Relaxed structures from a DFT study of gaseous IrO2I; name: iododioxoiridium

They can include metastable forms and fragments. An ion may have rearranged or come apart. Learned potentials proposed many of the starting structures.

The neutral form of IrO2I (1 I, 1 Ir and 2 O atoms, singlet), relaxed in ωB97X-D3(BJ):
4
pbc="F F F"
Ir 0.331 0.115 -0.06
O 0.34 1.082 -1.418
O 1.343 -0.496 1.114
I -2.014 -0.701 0.365

The cation of IrO2I (1 I, 1 Ir and 2 O atoms, charge +1, doublet), relaxed in ωB97X-D3(BJ):
4
pbc="F F F"
Ir 0.289 0.106 -0.049
O 0.361 1.07 -1.392
O 1.337 -0.447 1.105
I -1.988 -0.728 0.337

The anion of IrO2I (1 I, 1 Ir and 2 O atoms, charge -1, doublet), relaxed in ωB97X-D3(BJ):
4
pbc="F F F"
Ir 0.248 0.09 -0.039
O 0.458 1.15 -1.384
O 1.427 -0.465 1.094
I -2.133 -0.775 0.329
